Relaxed crystal structures

MoPdAg2 (P4/nmm), relaxed in r2SCAN:
{"group": "P4/nmm", "origin": 2, "cell": {"a": 2.767, "c": 16.778}, "sites": [["Mo", "2c", 0.25, 0.25, 0.1747], ["Pd", "2c", 0.25, 0.25, 0.9386], ["Ag", "2c", 0.25, 0.25, 0.4349], ["Ag", "2c", 0.25, 0.25, 0.6953]]}

MoPdAg2 (C2/m), relaxed in r2SCAN:
{"group": "C2/m", "cell": {"a": 4.619, "b": 3.094, "c": 36.447, "beta": 93.67}, "sites": [["Mo", "4i", 0.268, 0, 0.0304], ["Mo", "4i", 0.8033, 0, 0.0899], ["Pd", "4i", 0.2036, 0, 0.1489], ["Ag", "4i", 0.6235, 0, 0.2129], ["Ag", "4i", 0.0409, 0, 0.2777], ["Pd", "4i", 0.4554, 0, 0.34], ["Ag", "4i", 0.872, 0, 0.4021], ["Ag", "4i", 0.2905, 0, 0.4673]]}

MoPdAg2 (C2/m), relaxed in r2SCAN:
{"group": "C2/m", "cell": {"a": 4.611, "b": 3.103, "c": 181.584, "beta": 91.33}, "sites": [["Mo", "4i", 0.2555, 0, 0.0061], ["Mo", "4i", 0.7665, 0, 0.0182], ["Mo", "4i", 0.2777, 0, 0.0304], ["Mo", "4i", 0.7888, 0, 0.0425], ["Mo", "4i", 0.3, 0, 0.0547], ["Mo", "4i", 0.8111, 0, 0.0668], ["Mo", "4i", 0.3224, 0, 0.079], ["Mo", "4i", 0.8339, 0, 0.0911], ["Mo", "4i", 0.3474, 0, 0.1033], ["Mo", "4i", 0.8622, 0, 0.1152], ["Pd", "4i", 0.2444, 0, 0.127], ["Ag", "4i", 0.6415, 0, 0.1398], ["Ag", "4i", 1.0387, 0, 0.1528], ["Pd", "4i", 0.436, 0, 0.1652], ["Ag", "4i", 0.833, 0, 0.1777], ["Ag", "4i", 0.2296, 0, 0.1906], ["Pd", "4i", 0.6281, 0, 0.2031], ["Ag", "4i", 1.0269, 0, 0.2155], ["Ag", "4i", 0.4237, 0, 0.2285], ["Pd", "4i", 0.8227, 0, 0.2409], ["Ag", "4i", 0.2215, 0, 0.2534], ["Ag", "4i", 0.6188, 0, 0.2663], ["Pd", "4i", 1.0176, 0, 0.2788], ["Ag", "4i", 0.4166, 0, 0.2912], ["Ag", "4i", 0.8141, 0, 0.3042], ["Pd", "4i", 0.2131, 0, 0.3166], ["Ag", "4i", 0.6124, 0, 0.3291], ["Ag", "4i", 1.0101, 0, 0.3421], ["Pd", "4i", 0.4093, 0, 0.3545], ["Ag", "4i", 0.8087, 0, 0.3669], ["Ag", "4i", 0.2066, 0, 0.3799], ["Pd", "4i", 0.606, 0, 0.3923], ["Ag", "4i", 1.0055, 0, 0.4048], ["Ag", "4i", 0.4036, 0, 0.4178], ["Pd", "4i", 0.8029, 0, 0.4302], ["Ag", "4i", 0.2026, 0, 0.4426], ["Ag", "4i", 0.6007, 0, 0.4556], ["Pd", "4i", 0.9997, 0, 0.468], ["Ag", "4i", 0.3986, 0, 0.4805], ["Ag", "4i", 0.7988, 0, 0.4935]]}

MoPdAg2 (P4/nmm), relaxed in r2SCAN:
{"group": "P4/nmm", "origin": 2, "cell": {"a": 3.138, "c": 132.631}, "sites": [["Mo", "2c", 0.25, 0.25, 0.0059], ["Mo", "2c", 0.25, 0.25, 0.9822], ["Mo", "2c", 0.25, 0.25, 0.0298], ["Mo", "2c", 0.25, 0.25, 0.9583], ["Mo", "2c", 0.25, 0.25, 0.0536], ["Mo", "2c", 0.25, 0.25, 0.9345], ["Mo", "2c", 0.25, 0.25, 0.0775], ["Mo", "2c", 0.25, 0.25, 0.9107], ["Mo", "2c", 0.25, 0.25, 0.1012], ["Mo", "2c", 0.25, 0.25, 0.8876], ["Pd", "2c", 0.25, 0.25, 0.1245], ["Ag", "2c", 0.25, 0.25, 0.8624], ["Ag", "2c", 0.25, 0.25, 0.1507], ["Pd", "2c", 0.25, 0.25, 0.8369], ["Ag", "2c", 0.25, 0.25, 0.1756], ["Ag", "2c", 0.25, 0.25, 0.8113], ["Pd", "2c", 0.25, 0.25, 0.2012], ["Ag", "2c", 0.25, 0.25, 0.7863], ["Ag", "2c", 0.25, 0.25, 0.2267], ["Pd", "2c", 0.25, 0.25, 0.7608], ["Ag", "2c", 0.25, 0.25, 0.2517], ["Ag", "2c", 0.25, 0.25, 0.7353], ["Pd", "2c", 0.25, 0.25, 0.2772], ["Ag", "2c", 0.25, 0.25, 0.7103], ["Ag", "2c", 0.25, 0.25, 0.3028], ["Pd", "2c", 0.25, 0.25, 0.6847], ["Ag", "2c", 0.25, 0.25, 0.3278], ["Ag", "2c", 0.25, 0.25, 0.6592], ["Pd", "2c", 0.25, 0.25, 0.3533], ["Ag", "2c", 0.25, 0.25, 0.6342], ["Ag", "2c", 0.25, 0.25, 0.3789], ["Pd", "2c", 0.25, 0.25, 0.6086], ["Ag", "2c", 0.25, 0.25, 0.4039], ["Ag", "2c", 0.25, 0.25, 0.5831], ["Pd", "2c", 0.25, 0.25, 0.4294], ["Ag", "2c", 0.25, 0.25, 0.5581], ["Ag", "2c", 0.25, 0.25, 0.455], ["Pd", "2c", 0.25, 0.25, 0.5325], ["Ag", "2c", 0.25, 0.25, 0.48], ["Ag", "2c", 0.25, 0.25, 0.5067]]}

MoPdAg2 (P-1), relaxed in r2SCAN:
{"group": "P-1", "cell": {"a": 2.795, "b": 9.38, "c": 49.686, "alpha": 88.11, "beta": 91.26, "gamma": 96.9}, "sites": [["Mo", "2i", 0.791, 0.8643, 0.0066], ["Mo", "2i", 0.3741, 0.5936, 0.0187], ["Mo", "2i", 0.9515, 0.3221, 0.0303], ["Mo", "2i", 0.5387, 0.05, 0.043], ["Mo", "2i", 0.117, 0.7795, 0.0562], ["Mo", "2i", 0.6941, 0.508, 0.0679], ["Mo", "2i", 0.2649, 0.2397, 0.0787], ["Mo", "2i", 0.8518, 0.9709, 0.0915], ["Mo", "2i", 0.4562, 0.6847, 0.1046], ["Mo", "2i", 1.006, 0.4128, 0.1158], ["Pd", "2i", 0.3858, 0.1437, 0.1285], ["Pd", "2i", 0.6897, 0.8821, 0.1416], ["Pd", "2i", 0.045, 0.6276, 0.1524], ["Pd", "2i", 0.4744, 0.3734, 0.1635], ["Ag", "2i", -0.1337, 0.1156, 0.1785], ["Ag", "2i", 0.212, 0.8523, 0.1909], ["Ag", "2i", 0.5764, 0.5893, 0.203], ["Ag", "2i", -0.0278, 0.3315, 0.2157], ["Pd", "2i", 0.3617, 0.0736, 0.2285], ["Ag", "2i", 0.7303, 0.8143, 0.241], ["Pd", "2i", 0.1041, 0.5562, 0.2532], ["Ag", "2i", 0.4891, 0.2991, 0.2663], ["Ag", "2i", -0.1275, 0.0395, 0.2784], ["Ag", "2i", 0.2451, 0.7759, 0.2913], ["Ag", "2i", 0.6216, 0.5157, 0.3039], ["Pd", "2i", 0.0044, 0.259, 0.3168], ["Ag", "2i", 0.3869, 1.0023, 0.3295], ["Ag", "2i", 0.7644, 0.742, 0.3421], ["Ag", "2i", 0.1394, 0.4788, 0.355], ["Ag", "2i", 0.519, 0.2192, 0.3672], ["Pd", "2i", 0.9008, 0.9618, 0.3801], ["Ag", "2i", 0.2783, 0.7035, 0.3926], ["Pd", "2i", 0.6567, 0.4454, 0.4049], ["Ag", "2i", 0.0374, 0.1878, 0.4177], ["Ag", "2i", 0.4171, 0.9284, 0.43], ["Ag", "2i", 0.7925, 0.6654, 0.4432], ["Ag", "2i", 0.1711, 0.4051, 0.4552], ["Pd", "2i", 0.5516, 0.1479, 0.4682], ["Ag", "2i", 0.9343, 0.8914, 0.4812], ["Ag", "2i", 0.3123, 0.6313, 0.4942]]}

MoPdAg2 (P21/m), relaxed in r2SCAN:
{"group": "P2_1/m", "cell": {"a": 2.787, "b": 4.245, "c": 110.151, "beta": 90.38}, "sites": [["Mo", "2e", 0.1676, 0.25, 0.0059], ["Mo", "2e", 0.4989, 0.75, 0.0177], ["Mo", "2e", 0.832, 0.25, 0.0296], ["Mo", "2e", 0.1627, 0.75, 0.0414], ["Mo", "2e", 0.4986, 0.25, 0.0533], ["Mo", "2e", 0.8265, 0.75, 0.065], ["Mo", "2e", 0.1628, 0.25, 0.077], ["Mo", "2e", 0.4847, 0.75, 0.0887], ["Mo", "2e", 0.8247, 0.25, 0.1005], ["Mo", "2e", 0.1591, 0.75, 0.1116], ["Pd", "2e", 0.6557, 0.25, 0.1247], ["Ag", "2e", 0.1541, 0.75, 0.1377], ["Ag", "2e", 0.6598, 0.25, 0.1506], ["Pd", "2e", 0.1642, 0.75, 0.1632], ["Ag", "2e", 0.6678, 0.25, 0.1758], ["Ag", "2e", 0.1715, 0.75, 0.1887], ["Pd", "2e", 0.6751, 0.25, 0.2013], ["Ag", "2e", 0.1787, 0.75, 0.2139], ["Ag", "2e", 0.6824, 0.25, 0.2268], ["Pd", "2e", 0.186, 0.75, 0.2394], ["Ag", "2e", 0.6894, 0.25, 0.252], ["Ag", "2e", 0.1928, 0.75, 0.2649], ["Pd", "2e", 0.6962, 0.25, 0.2774], ["Ag", "2e", 0.1996, 0.75, 0.29], ["Ag", "2e", 0.7029, 0.25, 0.3029], ["Pd", "2e", 0.2061, 0.75, 0.3155], ["Ag", "2e", 0.7092, 0.25, 0.3281], ["Ag", "2e", 0.2124, 0.75, 0.341], ["Pd", "2e", 0.7155, 0.25, 0.3536], ["Ag", "2e", 0.2185, 0.75, 0.3662], ["Ag", "2e", 0.7215, 0.25, 0.3791], ["Pd", "2e", 0.2245, 0.75, 0.3917], ["Ag", "2e", 0.7275, 0.25, 0.4043], ["Ag", "2e", 0.2304, 0.75, 0.4172], ["Pd", "2e", 0.7334, 0.25, 0.4298], ["Ag", "2e", 0.2363, 0.75, 0.4424], ["Ag", "2e", 0.7393, 0.25, 0.4553], ["Pd", "2e", 0.2423, 0.75, 0.4679], ["Ag", "2e", 0.7453, 0.25, 0.4805], ["Ag", "2e", 0.2484, 0.75, 0.4934]]}

MoPdAg2 (P21/m), relaxed in r2SCAN:
{"group": "P2_1/m", "cell": {"a": 5.564, "b": 4.243, "c": 55.185, "beta": 92.06}, "sites": [["Mo", "2e", 0.0841, 0.25, 0.0117], ["Mo", "2e", 0.5841, 0.25, 0.0116], ["Mo", "2e", 0.2595, 0.75, 0.0357], ["Mo", "2e", 0.7596, 0.75, 0.0357], ["Mo", "2e", 0.4271, 0.25, 0.0592], ["Mo", "2e", 0.927, 0.25, 0.0592], ["Mo", "2e", 0.6035, 0.75, 0.0827], ["Mo", "2e", 0.1044, 0.75, 0.0827], ["Mo", "2e", 0.776, 0.25, 0.105], ["Mo", "2e", 0.2754, 0.25, 0.1051], ["Pd", "2e", 0.0306, 0.75, 0.1312], ["Pd", "2e", 0.5304, 0.75, 0.131], ["Ag", "2e", 0.2866, 0.25, 0.1568], ["Ag", "2e", 0.7884, 0.25, 0.1568], ["Pd", "2e", 0.0485, 0.75, 0.182], ["Ag", "2e", 0.5485, 0.75, 0.1825], ["Ag", "2e", 0.3069, 0.25, 0.208], ["Ag", "2e", 0.8074, 0.25, 0.2079], ["Ag", "2e", 0.0647, 0.75, 0.2333], ["Pd", "2e", 0.5649, 0.75, 0.2334], ["Ag", "2e", 0.3219, 0.25, 0.2591], ["Ag", "2e", 0.8217, 0.25, 0.259], ["Pd", "2e", 0.0778, 0.75, 0.2844], ["Ag", "2e", 0.5772, 0.75, 0.2845], ["Ag", "2e", 0.331, 0.25, 0.3104], ["Ag", "2e", 0.8311, 0.25, 0.31], ["Ag", "2e", 0.082, 0.75, 0.3354], ["Pd", "2e", 0.5799, 0.75, 0.3354], ["Pd", "2e", 0.3266, 0.25, 0.3606], ["Ag", "2e", 0.8251, 0.25, 0.3607], ["Ag", "2e", 0.0786, 0.75, 0.3864], ["Ag", "2e", 0.5784, 0.75, 0.3857], ["Ag", "2e", 0.3398, 0.25, 0.4114], ["Pd", "2e", 0.8414, 0.25, 0.4115], ["Pd", "2e", 0.1086, 0.75, 0.4366], ["Ag", "2e", 0.6101, 0.75, 0.4366], ["Ag", "2e", 0.3721, 0.25, 0.4624], ["Ag", "2e", 0.8718, 0.25, 0.4616], ["Ag", "2e", 0.1269, 0.75, 0.4874], ["Pd", "2e", 0.6254, 0.75, 0.4874]]}

MoPdAg2 (P21/m), relaxed in r2SCAN:
{"group": "P2_1/m", "cell": {"a": 4.901, "b": 2.901, "c": 18.427, "beta": 89.3}, "sites": [["Mo", "2e", 0.0944, 0.25, 0.0658], ["Pd", "2e", 0.5854, 0.75, 0.0588], ["Mo", "2e", 0.9362, 0.75, 0.1655], ["Pd", "2e", 0.4417, 0.25, 0.181], ["Ag", "2e", 0.0904, 0.25, 0.3022], ["Ag", "2e", 0.5927, 0.75, 0.306], ["Ag", "2e", 0.9255, 0.75, 0.4341], ["Ag", "2e", 0.4231, 0.25, 0.4354]]}

MoPdAg2 (P21/m), relaxed in r2SCAN:
{"group": "P2_1/m", "cell": {"a": 6.323, "b": 3.131, "c": 65.991, "beta": 90.2}, "sites": [["Mo", "2e", 0.1255, 0.25, 0.0118], ["Mo", "2e", 0.6254, 0.25, 0.0117], ["Mo", "2e", 0.3763, 0.75, 0.036], ["Mo", "2e", 0.8764, 0.75, 0.0359], ["Mo", "2e", 0.1275, 0.25, 0.0596], ["Mo", "2e", 0.6271, 0.25, 0.0596], ["Mo", "2e", 0.3779, 0.75, 0.0838], ["Mo", "2e", 0.8784, 0.75, 0.0837], ["Mo", "2e", 0.1249, 0.25, 0.1061], ["Mo", "2e", 0.6333, 0.25, 0.1059], ["Pd", "2e", 0.3827, 0.75, 0.1295], ["Pd", "2e", 0.8764, 0.75, 0.1308], ["Ag", "2e", 0.1396, 0.25, 0.1558], ["Ag", "2e", 0.6211, 0.25, 0.1568], ["Ag", "2e", 0.8885, 0.75, 0.1813], ["Ag", "2e", 0.3726, 0.75, 0.1837], ["Pd", "2e", 0.6444, 0.25, 0.2064], ["Pd", "2e", 0.117, 0.25, 0.2084], ["Ag", "2e", 0.3919, 0.75, 0.231], ["Ag", "2e", 0.8695, 0.75, 0.2337], ["Ag", "2e", 0.145, 0.25, 0.2571], ["Ag", "2e", 0.6166, 0.25, 0.2597], ["Pd", "2e", 0.8953, 0.75, 0.2819], ["Pd", "2e", 0.3653, 0.75, 0.2849], ["Ag", "2e", 0.6449, 0.25, 0.3068], ["Ag", "2e", 0.1148, 0.25, 0.3098], ["Ag", "2e", 0.3945, 0.75, 0.3328], ["Ag", "2e", 0.8643, 0.75, 0.3359], ["Pd", "2e", 0.1457, 0.25, 0.3577], ["Pd", "2e", 0.6118, 0.25, 0.3608], ["Ag", "2e", 0.8937, 0.75, 0.3826], ["Ag", "2e", 0.3623, 0.75, 0.3858], ["Ag", "2e", 0.6436, 0.25, 0.4087], ["Ag", "2e", 0.1114, 0.25, 0.4119], ["Pd", "2e", 0.394, 0.75, 0.4337], ["Pd", "2e", 0.8595, 0.75, 0.437], ["Ag", "2e", 0.1421, 0.25, 0.4586], ["Ag", "2e", 0.6097, 0.25, 0.4618], ["Ag", "2e", 0.8916, 0.75, 0.4849], ["Ag", "2e", 0.3589, 0.75, 0.4883]]}

MoPdAg2 (P2/m), relaxed in r2SCAN:
{"group": "P2/m", "cell": {"a": 4.592, "b": 3.113, "c": 90.903, "beta": 90.31}, "sites": [["Mo", "2m", 0.2511, 0, 0.0121], ["Mo", "2n", 0.7511, 0.5, 0.0121], ["Mo", "2m", 0.7538, 0, 0.0364], ["Mo", "2n", 0.2538, 0.5, 0.0364], ["Mo", "2m", 0.2572, 0, 0.0606], ["Mo", "2n", 0.7573, 0.5, 0.0606], ["Mo", "2m", 0.7627, 0, 0.0849], ["Mo", "2n", 0.2627, 0.5, 0.0849], ["Mo", "2m", 0.2696, 0, 0.1086], ["Mo", "2n", 0.7696, 0.5, 0.1088], ["Pd", "2m", 0.6453, 0, 0.1324], ["Pd", "2n", 0.1455, 0.5, 0.1322], ["Ag", "2m", 0.0422, 0, 0.1577], ["Ag", "2n", 0.5408, 0.5, 0.158], ["Pd", "2m", 0.4353, 0, 0.1832], ["Ag", "2n", 0.9353, 0.5, 0.1833], ["Ag", "2m", 0.83, 0, 0.2089], ["Ag", "2n", 0.3317, 0.5, 0.2085], ["Pd", "2m", 0.2335, 0, 0.2335], ["Ag", "2n", 0.7309, 0.5, 0.2345], ["Pd", "2m", 0.6469, 0, 0.2595], ["Ag", "2n", 0.1498, 0.5, 0.2586], ["Ag", "2m", 0.0526, 0, 0.2842], ["Ag", "2n", 0.5511, 0.5, 0.2846], ["Pd", "2m", 0.4529, 0, 0.3099], ["Ag", "2n", 0.9528, 0.5, 0.3099], ["Ag", "2m", 0.8538, 0, 0.3356], ["Ag", "2n", 0.3554, 0.5, 0.3352], ["Pd", "2m", 0.2602, 0, 0.3602], ["Ag", "2n", 0.7575, 0.5, 0.3612], ["Pd", "2m", 0.6768, 0, 0.3863], ["Ag", "2n", 0.1795, 0.5, 0.3853], ["Ag", "2m", 0.0835, 0, 0.4109], ["Ag", "2n", 0.5819, 0.5, 0.4114], ["Pd", "2m", 0.4844, 0, 0.4366], ["Ag", "2n", 0.9844, 0.5, 0.4366], ["Ag", "2m", 0.8851, 0, 0.4624], ["Ag", "2n", 0.3867, 0.5, 0.4619], ["Pd", "2m", 0.2917, 0, 0.487], ["Ag", "2n", 0.789, 0.5, 0.488]]}

MoPdAg2 (P21/m), relaxed in r2SCAN:
{"group": "P2_1/m", "cell": {"a": 2.785, "b": 4.24, "c": 66.159, "beta": 89.73}, "sites": [["Mo", "2e", -0.0118, 0.25, 0.0295], ["Mo", "2e", 0.2845, 0.25, 0.1079], ["Mo", "2e", 0.3344, 0.25, 0.9901], ["Mo", "2e", 0.636, 0.25, 0.069], ["Mo", "2e", 0.6809, 0.25, 0.9507], ["Mo", "2e", 1.0369, 0.25, 0.9115], ["Pd", "2e", 0.2299, 0.25, 0.8719], ["Pd", "2e", 0.277, 0.25, 0.1483], ["Pd", "2e", 0.2239, 0.25, 0.7023], ["Pd", "2e", 0.215, 0.25, 0.7876], ["Pd", "2e", 0.2572, 0.25, 0.4465], ["Pd", "2e", 0.2345, 0.25, 0.6171], ["Ag", "2e", 0.2862, 0.25, 0.1914], ["Ag", "2e", 0.2682, 0.25, 0.3621], ["Ag", "2e", 0.2456, 0.25, 0.5325], ["Ag", "2e", 0.2192, 0.25, 0.745], ["Ag", "2e", 0.2784, 0.25, 0.2767], ["Ag", "2e", 0.2628, 0.25, 0.404], ["Ag", "2e", 0.24, 0.25, 0.5745], ["Ag", "2e", 0.2291, 0.25, 0.6597], ["Ag", "2e", 0.2736, 0.25, 0.3186], ["Ag", "2e", 0.2515, 0.25, 0.489], ["Ag", "2e", 0.283, 0.25, 0.2333], ["Ag", "2e", 0.2159, 0.25, 0.8302]]}
